Relaxed surfaces of RbAgFNO3 (P-6m2)

Miller indices refer to the conventional cell with roughly a = 5.4 Å, c = 4.6 Å. A slab's termination, or an adsorbate's site, needn't be the most stable one. Unless it was free, the lattice is the bulk crystal's, which may come from another functional.

A (0001) slab (8 Ag, 8 F, 8 N, 24 O and 8 Rb atoms), relaxed in r2SCAN with the first 28 atoms held:
56
Lattice="5.3757 0 0 0 9.3111 0 0 0 32.0379" pbc="T T F"
Rb 0 0 12.561
F 0 3.104 12.561
Rb 2.688 4.656 12.561
F 2.688 7.759 12.561
O 1.603 0.925 14.866
O 3.773 0.925 14.866
N 2.688 1.552 14.866
O 2.688 2.805 14.866
Ag 0 3.104 14.866
O 1.085 5.581 14.866
O 4.291 5.581 14.866
N 0 6.207 14.866
O 0 7.46 14.866
Ag 2.688 7.759 14.866
Rb 0 0 17.172
F 0 3.104 17.172
Rb 2.688 4.656 17.172
F 2.688 7.759 17.172
O 1.603 0.925 19.477
O 3.773 0.925 19.477
N 2.688 1.552 19.477
O 2.688 2.805 19.477
Ag 0 3.104 19.477
O 1.085 5.581 19.477
O 4.291 5.581 19.477
N 0 6.207 19.477
O 0 7.46 19.477
Ag 2.688 7.759 19.477
Rb 5.121 0.079 8.023
F 4.917 2.854 8.018
Rb 2.942 4.734 8.023
F 3.145 7.509 8.019
O 1.554 0.866 10.143
O 1.133 5.52 10.144
Ag 5.31 3.091 10.25
N 2.601 1.541 10.273
O 2.546 2.791 10.285
N 0.086 6.196 10.274
O 0.143 7.446 10.286
Ag 2.753 7.747 10.251
O 3.705 0.959 10.392
O 4.358 5.615 10.392
Rb 0.009 0.002 21.844
F 0.041 3.097 21.76
Rb 2.681 4.656 21.844
F 2.661 7.755 21.76
Ag 5.373 3.106 24.066
Ag 2.691 7.759 24.068
O 3.592 0.679 24.221
O 1.482 1.207 24.235
N 2.689 1.552 24.226
O 2.994 2.77 24.223
O 0.905 5.337 24.23
O 4.171 5.862 24.223
N 0.002 6.209 24.228
O 0.305 7.427 24.232

A (11-20) slab (4 Ag, 4 F, 4 N, 12 O and 4 Rb atoms), relaxed in r2SCAN:
28
Lattice="4.6108 0 0 0 9.3111 0 0 0 26.1334" pbc="T T F"
O 2.305 8.536 7.993
O 2.305 6.51 8.783
N 2.305 7.751 8.951
Ag 2.305 1.412 9.17
Rb 0 4.678 9.281
F 0 1.857 9.413
O 2.305 8.214 10.14
O 2.305 3.684 10.631
Rb 0 0.003 11.709
N 2.305 3.095 11.737
F 0 6.06 11.733
Ag 2.305 6.236 11.695
O 2.305 1.844 11.781
O 2.305 3.759 12.798
O 2.305 8.414 13.336
F 0 1.405 14.4
Ag 2.305 1.58 14.439
Rb 0 4.659 14.424
O 2.305 6.5 14.353
N 2.305 7.75 14.396
O 2.305 8.34 15.503
O 2.305 3.559 15.994
F 0 6.512 16.72
Rb 0 0.022 16.852
Ag 2.305 6.068 16.963
N 2.305 3.096 17.183
O 2.305 1.854 17.35
O 2.305 3.88 18.14

A (0001) slab (8 Ag, 8 F, 8 N, 24 O and 8 Rb atoms), relaxed in r2SCAN:
56
Lattice="5.3757 0 0 0 9.3111 0 0 0 34.3433" pbc="T T F"
Rb 0 9.184 8.112
F 2.688 8.649 8.172
O 2.688 2.901 9.935
O 1.084 5.444 10.152
O 4.292 5.444 10.152
N 0 6.065 10.179
O 0 7.325 10.227
Ag 2.688 7.727 10.192
N 2.688 1.701 10.273
Ag 0 3.117 10.424
O 1.597 1.1 10.45
O 3.779 1.1 10.45
Rb 2.688 4.704 12.548
F 2.688 7.593 12.488
Rb 0 9.065 12.524
F 0 3.486 12.674
O 1.602 0.853 14.77
O 3.774 0.853 14.77
N 2.688 1.481 14.795
O 2.688 2.731 14.848
O 0 7.394 14.839
Ag 2.688 7.686 14.818
Ag 0 3.039 14.921
N 0 6.14 14.921
O 1.085 5.521 14.961
O 4.29 5.521 14.961
F 2.688 7.665 17.127
Rb 0 9.232 17.13
F 0 3.009 17.216
Rb 2.688 4.576 17.213
O 1.602 0.865 19.382
O 3.773 0.865 19.382
N 2.688 1.485 19.422
Ag 2.688 7.695 19.422
O 2.688 2.739 19.504
Ag 0 3.03 19.525
N 0 6.136 19.548
O 0 7.386 19.495
O 1.086 5.508 19.573
O 4.29 5.508 19.573
F 2.688 8.141 21.67
Rb 0 0.048 21.795
Rb 2.688 4.409 21.819
F 0 2.937 21.855
O 1.091 5.756 23.893
O 4.285 5.756 23.893
Ag 2.688 7.773 23.919
O 2.688 2.67 24.116
N 0 6.356 24.071
O 1.604 0.789 24.192
O 3.772 0.789 24.192
N 2.688 1.409 24.165
Ag 0 3.072 24.151
O 0 7.557 24.408
F 0 3.994 26.171
Rb 2.688 4.528 26.231

A (11-21) slab (5 Ag, 5 F, 5 N, 15 O and 5 Rb atoms), relaxed in r2SCAN with the first 11 atoms held:
35
Lattice="7.0823 0 0 0.9616 7.0167 0 0 0 27.2868" pbc="T T F"
O 1.639 6.379 12.37
F 0.962 2.898 12.594
Rb 6.004 5.237 12.594
O 4.503 2.7 12.818
O 5.326 0.924 13.755
N 4.503 1.868 13.755
Ag 2.463 4.207 13.755
O 3.679 1.981 14.693
Rb 0.962 0.839 14.916
F 3.963 5.517 14.916
O 7.505 5.318 15.14
O 6.441 4.272 8.022
Rb 0.963 6.659 8.193
F 2.845 4.905 8.567
O 7.304 2.445 8.818
N 6.53 3.422 8.924
Ag 4.636 5.885 9.214
O 5.827 3.542 9.975
F 5.249 0.019 10.196
Rb 2.843 2.826 10.298
O 1.643 0.224 10.632
Ag 6.536 1.591 11.406
N 2.553 6.358 11.516
O 3.409 5.445 11.556
Ag 5.514 6.767 15.977
O 1.33 3.572 16.064
N 7.602 4.515 16.121
F 5.814 1.524 16.818
O 6.894 4.699 17.135
Rb 4.052 3.535 17.195
O 2.267 0.831 17.767
Ag 6.73 0.033 18.05
N 3.455 6.719 18.245
O 4.612 6.266 18.342
O 2.48 5.98 18.614

A (11-22) slab (6 Ag, 6 F, 6 N, 18 O and 6 Rb atoms), relaxed in r2SCAN with the first 16 atoms held:
42
Lattice="7.0823 0 0 0 9.3111 0 0 0 26.0622" pbc="T T F"
O 3.679 3.73 11.113
O 3.286 8.386 11.45
Rb 6.004 0 12.156
Ag 2.463 1.552 12.156
F 6.004 6.207 12.156
O 2.463 6.507 12.156
N 2.463 7.759 12.156
O 1.639 8.386 12.862
O 1.246 3.73 13.2
F 3.963 1.552 13.906
O 0.422 1.851 13.906
N 0.422 3.104 13.906
Rb 3.963 4.656 13.906
Ag 0.422 6.207 13.906
O 6.681 3.73 14.612
O 6.288 8.386 14.95
O 6.951 9.097 7.724
O 6.94 7.026 8.376
N 6.473 8.161 8.449
Rb 2.621 8.84 8.708
Ag 6.387 1.669 8.894
F 2.857 6.256 9.09
O 5.535 8.443 9.244
O 5.368 3.581 9.742
O 4.199 1.818 10.223
Rb 0.902 4.954 10.32
F 0.921 1.15 10.431
N 4.402 3.049 10.366
Ag 4.612 6.225 10.387
F 1.964 5.806 15.631
Rb 1.982 0.298 15.742
Ag 5.355 1.57 15.675
N 5.566 7.705 15.696
O 5.769 6.474 15.839
O 4.599 8.237 16.32
O 4.432 3.787 16.818
F 0.028 1.6 16.972
Ag 3.581 6.324 17.168
Rb 0.263 4.184 17.354
N 3.495 3.505 17.613
O 3.027 2.371 17.687
O 3.016 4.441 18.339
